Relaxed crystal structures

HfSiO4 (I41/a), relaxed in r2SCAN:
{"group": "I4_1/a", "origin": 2, "cell": {"a": 4.72, "c": 10.461}, "sites": [["Hf", "4b", 0, 0.25, 0.625], ["Si", "4a", 0, 0.25, 0.125], ["O", "16f", 0.1577, 0.9898, 0.2025]]}

HfB2O5 (P4/nbm), relaxed in r2SCAN:
{"group": "P4/nbm", "origin": 2, "cell": {"a": 5.013, "c": 6.37}, "sites": [["Hf", "2a", 0.25, 0.25, 0], ["B", "4h", 0.75, 0.25, 0.2892], ["O", "2d", 0.75, 0.25, 0.5], ["O", "8m", 0.0813, 0.9187, 0.1792]]}

HfB2O5 (I41/amd), relaxed in r2SCAN:
{"group": "I4_1/amd", "origin": 2, "cell": {"a": 6.442, "c": 8.424}, "sites": [["Hf", "4a", 0, 0.75, 0.125], ["B", "8e", 0, 0.25, 0.2166], ["O", "4b", 0, 0.25, 0.375], ["O", "16h", 0, 0.0747, 0.1284]]}

HfB2O5 (Pnnm), relaxed in r2SCAN:
{"group": "Pnnm", "cell": {"a": 7.105, "b": 8.216, "c": 3.313}, "sites": [["Hf", "2a", 0, 0, 0], ["B", "4g", 0.1369, 0.3852, 0], ["O", "2c", 0, 0.5, 0], ["O", "4g", 0.3251, 0.4418, 0], ["O", "4g", 0.1024, 0.2265, 0]]}

Hf3(BO3)4 (I432), relaxed in r2SCAN:
{"group": "I432", "cell": {"a": 7.474}, "sites": [["Hf", "6b", 0, 0.5, 0.5], ["B", "8c", 0.25, 0.25, 0.25], ["O", "24i", 0.25, 0.121, 0.379]]}

Be3Hf2O7 (P-421m), relaxed in r2SCAN:
{"group": "P-42_1m", "cell": {"a": 6.903, "c": 4.561}, "sites": [["Hf", "4e", 0.3334, 0.1666, 0.5146], ["Be", "2a", 0, 0, 0], ["Be", "4e", 0.1445, 0.3555, 0.9378], ["O", "2c", 0.5, 0, 0.2089], ["O", "4e", 0.1374, 0.3626, 0.2892], ["O", "8f", 0.0875, 0.1572, 0.7763]]}
